Relaxed structures: amorphous La50Ti38Zr12 oxide

A learned potential made each cell by melting and quenching, and DFT then relaxed it at 0 K.

A cell of the glass, with its volume free (La18O63Ti14Zr4), relaxed in r2SCAN+rVV10:
99
Lattice="11.1447 0 0 0 11.1447 0 0 0 11.1447" pbc="T T T"
Ti 0.735 7.538 0.109
O 2.882 0.14 0.164
La 7.88 3.147 0.215
Ti 7.951 6.301 0.292
O 9.262 5.107 0.424
O 5.574 2.248 0.646
O 10.482 8.46 0.597
La 8.204 9.639 0.78
La 0.625 10.525 0.877
O 6.465 5.357 1.039
O 2.001 8.533 1.341
O 0.76 5.795 1.366
O 7.713 0.929 1.522
O 4.168 4.469 1.456
La 3.065 2 1.71
O 8.065 7.305 1.866
O 4.871 8.131 1.974
O 4.782 0.09 2.227
Ti 6.045 1.367 2.211
La 3.043 6.477 2.157
O 9.895 10.596 2.435
O 7.301 3.441 2.592
Ti 5.612 4.464 2.623
O 1.655 0.203 2.703
Ti 0.45 4.752 2.85
O 10.157 3.706 2.861
O 1.941 3.811 3.055
Zr 6.474 7.887 3.13
O 7.587 9.584 3.229
La 9.002 1.599 3.407
O 5.005 2.765 3.374
O 6.417 5.879 3.749
La 3.305 10.122 3.699
Ti 9.528 9.571 3.907
O 4.073 5.092 3.985
La 8.585 5.234 4.006
O 6.688 0.984 4.142
O 2.594 7.805 4.24
O 0.142 5.934 4.259
O 2.906 1.604 4.369
O 0.015 8.859 4.373
Ti 3.311 3.348 4.54
O 8.542 7.854 4.792
O 5.545 8.384 4.837
O 9.31 10.968 5
Ti 1.024 7.456 5.088
O 7.83 3.114 5.174
Ti 6.233 2.299 5.353
La 6.871 10.147 5.743
La 0.958 1.237 5.795
O 10.305 2.795 5.845
O 2.033 3.626 5.841
La 4.486 6.557 5.842
O 4.334 10.744 5.82
O 4.638 3.194 5.982
O 8.93 5.577 6.323
O 1.968 6.382 6.298
Ti 8.944 7.548 6.547
La 0.091 4.846 6.732
O 1.585 10.172 6.714
O 6.848 1.274 6.781
O 10.83 7.479 6.795
Zr 8.711 2.444 7.159
O 3.658 8.313 7.244
Ti 3.395 10.07 7.192
O 8.813 9.194 7.282
O 6.995 3.855 7.458
O 2.189 1.668 7.627
Zr 3.287 3.496 7.609
O 10.042 0.946 7.747
O 7.359 7.017 7.691
O 6.179 9.759 7.908
O 4.158 5.308 7.986
Ti 7.91 5.16 8.098
La 10.91 9.597 8.261
O 9.511 4.025 8.368
O 1.619 4.393 8.501
La 2.362 6.843 8.646
O 3.74 10.795 8.882
La 5.954 0.661 9.104
Ti 6.612 8.389 9.096
O 4.207 2.555 9.162
O 8.066 1.789 9.258
Zr 2.443 1.221 9.636
O 5.169 7.522 9.596
O 0.576 0.472 9.683
Ti 9.823 1.051 9.654
O 7.236 5.139 9.834
O 0.242 6.472 9.815
O 1.472 8.788 9.912
O 9.446 10.542 10.165
O 7.996 7.791 10.295
La 4.836 4.956 10.371
La 0.213 4.25 10.489
O 6.264 9.868 10.486
O 1.965 2.725 10.949
O 3.042 6.483 10.896
O 10.059 2.23 11.05
La 3.938 9.142 11.031

A cell of the glass, with its volume free (La18O63Ti13Zr5), relaxed in r2SCAN+rVV10:
99
Lattice="11.0643 0 0 0 11.0643 0 0 0 11.0643" pbc="T T T"
O 10.178 0.423 0.07
Ti 6.206 1.275 0.244
O 1.394 5.482 0.202
La 5.383 9.363 0.728
O 7.65 10.757 0.928
La 8.446 7.381 1.053
Zr 0.195 3.991 1.275
O 6.621 5.136 1.342
Ti 9.044 0.874 1.411
O 7.491 2.228 1.413
O 5.01 0.637 1.519
O 9.581 5.263 1.535
O 1.165 9.731 1.537
O 1.926 2.966 1.611
La 2.009 7.345 1.588
La 2.512 0.749 1.956
O 3.708 5.608 1.956
O 10.021 2.515 2.245
Ti 5.448 6.091 2.309
O 10.613 7.589 2.284
O 6.236 7.772 2.289
O 9.803 0.105 2.859
O 0.791 5.198 2.974
O 4.17 9.663 3.053
La 7.703 3.974 3.226
Ti 10.222 6.146 3.301
O 8.401 6.362 3.464
La 11.06 9.403 3.824
La 5.755 0.83 3.936
O 3.567 1.869 3.888
La 2.64 4.088 3.935
O 5.768 5.549 3.954
Zr 10.181 1.821 4.209
O 2.137 8.01 4.181
O 1.957 10.742 4.263
O 1.079 2.184 4.53
O 6.133 2.959 4.582
O 9.589 3.735 4.634
Ti 3.35 9.428 4.576
O 8.196 1.176 4.753
O 10.7 6.989 4.912
La 6.812 7.548 4.896
O 8.914 8.973 4.935
O 6.677 10.095 5.217
Ti 2.518 1.194 5.409
O 10.42 0.146 5.499
O 3.357 5.99 5.55
O 3.998 11.008 5.705
O 4.491 8.367 5.814
Ti 8.409 10.7 5.769
O 1.201 4.832 6.011
Zr 1.425 6.891 5.956
O 8.384 6.275 6.294
O 0.717 8.974 6.294
O 3.135 2.886 6.379
La 5.491 3.837 6.568
Zr 9.492 7.891 6.607
La 9.763 4.436 6.832
O 5.874 6.172 6.923
Ti 4.18 6.827 6.956
O 1.589 0.829 7.071
Ti 0.245 10.52 7.093
O 9.54 9.812 7.346
O 7.598 0.148 7.407
La 5.55 9.993 7.358
Ti 2.175 4.057 7.546
O 10.885 6.725 7.488
O 7.494 8.401 7.556
O 5.7 1.801 7.677
O 9.564 2.052 7.671
O 2.448 7.432 7.727
O 7.565 3.775 7.868
Ti 7.708 1.934 8.056
O 3.547 5.123 8.093
O 0.507 4.229 8.375
O 4.873 7.851 8.564
Zr 6.805 6.88 8.835
O 3.378 9.962 8.755
La 3.8 1.193 8.991
O 0.116 10.574 8.963
O 2.523 3.019 9.228
Ti 3.118 8.326 9.288
La 0.233 1.958 9.377
La 8.541 10.134 9.593
O 5.882 5.333 9.737
O 8.595 6.153 9.71
La 10.989 6.378 9.731
O 7.807 1.677 9.848
O 5.738 11.009 10.031
O 1.419 8.346 10.23
O 7.018 8.282 10.393
O 10.247 3.595 10.639
La 7.795 4.054 10.558
La 3.807 4.619 10.589
O 1.88 0.385 10.721
O 5.164 2.629 10.665
O 9.98 8.711 10.763
Ti 0.594 9.976 10.821
O 3.787 7.814 11.039

A cell of the glass, with its volume free (La18O63Ti14Zr4), relaxed in r2SCAN+rVV10:
99
Lattice="11.2291 0 0 0 11.2291 0 0 0 11.2291" pbc="T T T"
O 1.643 2.246 0.017
O 7.441 7.724 0.03
O 4.243 3.664 0.447
La 6.409 10.836 0.61
O 9.818 6.165 0.821
Ti 5.441 7.665 0.793
O 9.01 11.16 0.817
O 4.374 0.57 0.853
O 6.857 2.034 0.874
O 0.746 10.781 0.908
O 3.639 7.143 1.028
O 0.706 7.605 0.974
O 1.678 5.053 1.187
Ti 0.909 3.385 1.386
Ti 7.952 5.727 1.368
O 6.069 5.888 1.479
La 9.839 8.454 1.838
O 6.013 8.881 1.942
O 10.552 3.465 2.115
La 8.801 1.883 2.359
O 8.043 4.251 2.364
La 5.562 3.438 2.553
O 1.73 2.47 2.757
O 8.365 6.847 2.772
La 2.119 6.871 2.872
La 1.253 0.041 3.342
O 8.692 9.524 3.573
O 10.344 0.697 3.652
O 10.96 7.071 3.723
O 1.583 8.984 3.747
O 3.159 4.873 3.932
O 4.337 7.221 3.927
O 4.017 2.328 3.95
La 6.858 8.172 4.046
O 7.089 2.101 4.052
La 9.756 5.169 4.155
Ti 2.474 3.239 4.317
O 5.866 4.774 4.536
O 5.47 9.909 4.558
O 0.563 3.942 4.726
Ti 4.511 5.769 5.032
O 2.637 11.157 5.238
La 5.113 0.751 5.317
Ti 0.337 7.966 5.252
La 3.589 8.956 5.441
La 9.209 10.913 5.403
O 1.973 7.208 5.635
O 8.053 5.843 5.754
O 11.129 9.61 6.005
La 7.203 3.459 6.112
O 2.304 2.789 6.163
O 5.52 7.014 6.246
Ti 0.166 3.033 6.307
O 9.633 3.67 6.295
O 8.066 8.592 6.332
O 11.209 1.272 6.383
O 7.29 0.832 6.565
O 10.8 6.915 6.562
O 5.13 2.715 6.737
O 3.75 5.261 6.749
Ti 7.382 7.063 6.92
O 4.284 10.472 7.204
La 1.683 11.111 7.374
Zr 3.58 3.232 7.741
La 1.583 6.396 7.869
O 0.455 3.849 8.051
O 6.472 5.269 8.113
Ti 4.832 6.275 8.102
O 9.182 10.905 8.063
La 10.061 8.67 8.222
Ti 7.742 0.681 8.29
O 3.718 7.771 8.28
O 1.184 8.889 8.438
O 8.495 6.848 8.485
O 6.244 7.912 8.498
La 9.474 4.694 8.642
O 2.137 1.95 8.726
O 7.943 2.505 8.705
Zr 4.953 9.558 8.823
O 3.652 4.837 9.07
O 4.618 2.158 9.296
O 6.493 10.918 9.349
O 10.827 6.465 9.459
O 3.146 10.733 9.629
Ti 0.646 2.628 9.655
O 10.81 1.206 9.787
Ti 7.126 6.72 9.819
O 5.279 6.295 10.249
O 1.959 6.453 10.219
La 6.308 3.375 10.268
O 10.457 9.367 10.478
Zr 3.38 1.285 10.595
O 7.887 5.141 10.565
O 11.159 4.059 10.653
La 1.999 8.871 10.662
O 4.889 9.038 10.819
Zr 3.501 5.426 11.079
Ti 10.53 11.036 11.068
Ti 0.182 6.059 11.152

A cell of the glass, with its volume free (La18O63Ti14Zr4), relaxed in r2SCAN+rVV10:
99
Lattice="11.2525 0 0 0 11.2525 0 0 0 11.2525" pbc="T T T"
O 9.673 6.907 0.052
O 5.157 10.766 0.189
La 0.766 0.491 0.466
La 5.108 2.883 0.477
O 5.553 7.555 1.101
O 11.14 9.433 1.116
O 9.762 0.6 1.182
O 7.017 1.726 1.166
Zr 1.363 4.099 1.184
O 3.432 4.423 1.329
O 10.663 4.494 1.427
O 7.579 10.131 1.41
O 2.995 8.04 1.722
Zr 6.077 0.095 2.046
La 8.903 2.976 2.004
Ti 9.362 10.167 1.991
O 8.245 5.219 2.092
Zr 9.91 6.387 2.124
O 0.616 7.01 2.203
O 2.017 10.587 2.21
O 1.57 2.106 2.291
Ti 1.381 8.745 2.307
Ti 4.674 8.049 2.533
O 4.536 1.488 2.558
O 9.206 8.263 2.619
O 4.921 9.84 2.946
O 5.553 4.185 3.072
O 1.64 4.488 3.19
Ti 3.791 4.549 3.19
Zr 2.913 0.653 3.376
O 9.709 10.652 3.65
O 3.74 6.337 3.687
O 6.913 0.537 3.861
O 10.359 2.527 3.903
La 7.259 5.714 4.014
Ti 0.839 2.868 4.082
O 5.755 7.648 4.117
O 1.155 8.732 4.085
O 10.035 6.083 4.186
La 1.283 6.344 4.527
O 3.515 3.458 4.647
O 1.619 1.384 4.834
La 9.901 8.598 4.938
La 5.678 2.464 4.966
O 7.903 3.547 5.018
O 3.841 0.005 5.092
La 5.974 9.991 5.259
La 8.885 1.061 5.364
O 0.736 4.066 5.547
Ti 4.647 6.732 5.498
O 8.117 7.079 5.927
O 5.72 5.422 6
O 8.429 10.035 6.03
La 9.704 4.798 6.308
O 3.071 6.249 6.261
O 6.48 0.748 6.49
O 5.24 8.135 6.624
O 10.9 0.785 6.67
O 0.17 6.723 6.721
La 1.994 11.128 6.702
La 2.735 3.9 6.862
O 0.1 9.378 6.902
O 4.847 2.697 7.195
O 2.637 8.895 7.186
Ti 7.138 6.994 7.488
Ti 1.014 7.954 7.737
O 8.864 1.793 7.858
Ti 10.663 1.845 8.127
O 1.71 1.929 8.078
O 10.819 3.755 8.133
O 8.036 5.472 8.072
La 9.409 10.045 8.137
Ti 5.768 0.925 8.168
Ti 3.951 7.915 8.175
O 4.108 0.102 8.39
O 7.787 8.249 8.532
La 6.005 4.278 8.603
O 5.362 6.633 8.596
O 2.491 7.036 8.839
O 6.91 10.905 8.985
O 11.142 8.23 9.241
O 3.28 3.971 9.285
O 10.625 0.636 9.527
O 6.179 2.136 9.561
O 4.418 8.918 9.641
Ti 2.336 2.519 9.676
La 10.332 4.834 10.145
Ti 3.766 10.73 10.16
La 8.286 1.111 10.401
O 2.091 10.287 10.366
La 6.658 8.933 10.62
O 9.106 9.592 10.561
O 3.29 1.398 10.744
O 5.478 4.829 10.739
O 0.904 2.822 10.794
O 8.991 3.218 10.868
La 3.629 6.257 10.888
Ti 10.435 8.467 10.879
O 1.388 5.486 11.034

A cell of the glass, with its volume free (La18O63Ti13Zr5), relaxed in r2SCAN+rVV10:
99
Lattice="11.2186 0 0 0 11.2186 0 0 0 11.2186" pbc="T T T"
La 11.181 1.603 0.003
O 6.92 7.389 0.213
O 4.317 11.108 0.606
La 7.069 3.396 0.687
Zr 10.659 4.982 0.732
O 9.016 8.773 0.736
La 6.588 10.005 0.796
O 3.42 2.545 0.949
Ti 5.142 6.596 0.879
La 2.916 8.958 0.852
O 3.322 6.505 0.955
Ti 8.522 6.956 0.979
O 0.934 3.585 1.27
O 8.551 5.092 1.571
O 10.671 6.71 1.82
O 0.081 9.633 1.802
Ti 4.32 1.251 1.937
O 5.159 8.422 1.854
O 6.077 1.451 2.173
O 10.115 1.43 2.361
O 5.693 5.73 2.404
Ti 2.184 3.299 2.664
Zr 9.554 9.16 2.796
O 7.783 10.213 2.835
O 8.17 7.334 2.865
O 3.534 0.114 3.223
O 3.884 2.796 3.365
O 7.525 3.563 3.4
Ti 8.299 5.259 3.423
O 2.719 8.52 3.356
O 1.803 4.788 3.492
La 0.943 7.041 3.655
Ti 11 1.058 3.799
La 7.851 1.189 3.835
O 1.399 2.059 3.835
La 5.827 7.691 3.916
O 10.123 10.681 4.245
O 9.837 5.302 4.335
Ti 3.332 9.9 4.33
La 5.385 4.246 4.476
O 10.193 8.203 4.522
O 7.164 5.851 4.795
O 10.126 2.095 4.984
O 4.985 9.651 5.057
O 4.386 6.228 5.208
O 5.933 1.764 5.317
La 3.409 1.603 5.444
La 0.326 4.162 5.558
O 2.268 10.658 5.554
O 1.41 6.275 5.822
Ti 10.157 9.589 5.972
O 2.789 3.738 6.177
La 8.805 6.631 6.207
O 8.168 0.697 6.259
O 8.523 9.006 6.614
Zr 3.138 5.874 6.746
O 8.535 3.171 6.811
O 0.166 8.688 6.836
O 10.804 11.214 6.808
Ti 9.761 1.503 6.915
Ti 6.876 2.345 6.858
O 5.808 3.854 6.896
La 6.367 10.299 6.994
O 10.381 5.547 7.327
O 0.222 2.713 7.401
O 2.801 1.32 7.699
O 2.715 7.885 7.753
O 5.999 8.23 7.791
La 1.683 10.297 7.889
Ti 1.951 2.994 8.117
O 6.307 1.191 8.164
O 7.563 5.806 8.203
O 2.021 4.886 8.313
O 4.45 6.184 8.404
O 4.153 10.144 8.412
O 9.349 1.561 8.743
La 0.597 6.963 8.66
Ti 4.374 8.216 8.651
Zr 5.815 4.719 8.8
La 9.323 4.154 8.914
O 4.192 3.356 9.152
La 7.929 7.879 9.276
O 10.119 8.576 9.279
O 7.311 10.181 9.417
La 4.388 1.121 9.638
O 7.195 3.479 9.621
Ti 8.083 0.576 9.78
O 1.641 2.589 9.827
O 0.873 10.927 10.177
O 0.534 5.322 10.401
O 4.567 8.218 10.446
O 9.25 6.187 10.639
O 1.277 8.303 10.589
La 2.83 4.572 10.716
O 6.801 1.132 10.924
O 5.415 5.111 10.93
Zr 10.851 9.457 10.923
O 9.37 11.214 10.934
O 9.6 3.329 11.185

A cell of the glass, with its volume free (La18O63Ti14Zr4), relaxed in r2SCAN+rVV10:
99
Lattice="11.2073 0 0 0 11.2073 0 0 0 11.2073" pbc="T T T"
O 6.519 8.674 0.092
O 9.531 1.399 0.511
Ti 3.447 5.796 0.753
O 6.53 0.532 0.904
O 3.403 0.984 0.947
O 8.051 6.29 0.865
La 4.446 9.952 0.939
O 10.919 10.144 0.882
O 3.265 7.565 1.244
O 5.666 6.113 1.642
O 9.591 3.813 1.824
Zr 6.983 7.849 1.917
O 8.671 8.992 1.865
O 1.036 1.417 2.089
O 0.184 7.773 2.062
La 0.26 5.293 2.166
O 5.448 2.853 2.326
O 2.989 4.984 2.417
Ti 10.379 9.26 2.375
Ti 2.643 0.917 2.624
Ti 6.6 1.021 2.687
O 5.419 8.735 2.657
La 7.636 4.713 2.894
La 10.101 1.832 3.001
O 5.14 0.223 3.327
O 2.715 10.4 3.257
O 8.019 11.201 3.326
O 10.683 10.811 3.539
O 7.577 2.467 3.554
Zr 4.158 3.679 3.56
La 3.836 7.305 3.586
O 9.774 5.818 3.673
O 7.412 7.162 3.926
O 3.189 1.943 4.027
O 0.358 3.607 4.022
O 5.096 5.383 4.314
O 9.881 8.747 4.374
Ti 9.103 7.141 4.641
O 1.694 7.357 4.638
Ti 9.053 10.713 4.927
Ti 4.204 10.864 4.939
La 1.054 9.761 4.963
O 4.467 9.119 5.167
O 9.099 1.383 5.323
O 8.094 4.301 5.328
O 2.985 4.118 5.418
Ti 7.443 2.679 5.488
O 5.509 3.203 5.592
Ti 1.174 3.922 5.579
O 7.781 10.036 5.981
O 2.677 11.092 6.079
O 5.247 0.467 6.174
Ti 4.838 4.9 6.179
La 6.355 8.121 6.212
O 3.671 6.595 6.311
O 10.468 10.631 6.315
Ti 1.786 6.902 6.39
O 8.742 7.129 6.42
O 0.645 5.443 6.54
O 0.948 2.728 6.899
O 1.096 8.475 6.948
O 6.107 5.847 7.044
La 3.515 2.046 7.223
O 7.794 2.394 7.258
La 10.123 1.498 7.52
La 8.413 5.055 7.609
O 3.95 4.575 7.912
La 6.7 0.253 7.988
O 4.664 8.229 8.001
La 9.93 8.938 8.001
Ti 3.992 6.426 8.358
O 7.237 8.922 8.413
La 2.66 9.946 8.421
O 2.269 6.782 8.622
O 5.247 1.828 8.777
O 10.165 6.448 8.766
O 8.936 0.021 8.908
O 2.367 0.974 8.926
O 9.71 3.573 8.924
La 0.684 4.77 9.202
O 0.471 9.879 9.244
O 7.597 6.197 9.515
Ti 5.854 8.566 9.489
O 5.155 10.227 9.653
O 4.917 6.769 10.009
Ti 9.205 6.641 10.409
O 9.586 8.382 10.443
O 0.353 2.964 10.675
O 2.566 9.808 10.841
La 1.074 0.727 10.91
La 5.141 2.241 10.985
Zr 9.52 3.265 11.025
O 7.315 3.679 11.049
Zr 6.364 5.479 10.997
O 4.507 4.467 11.082
O 10.397 5.397 11.112
La 1.013 8.223 11.06
O 1.83 5.713 11.205
La 8.587 10.532 11.174
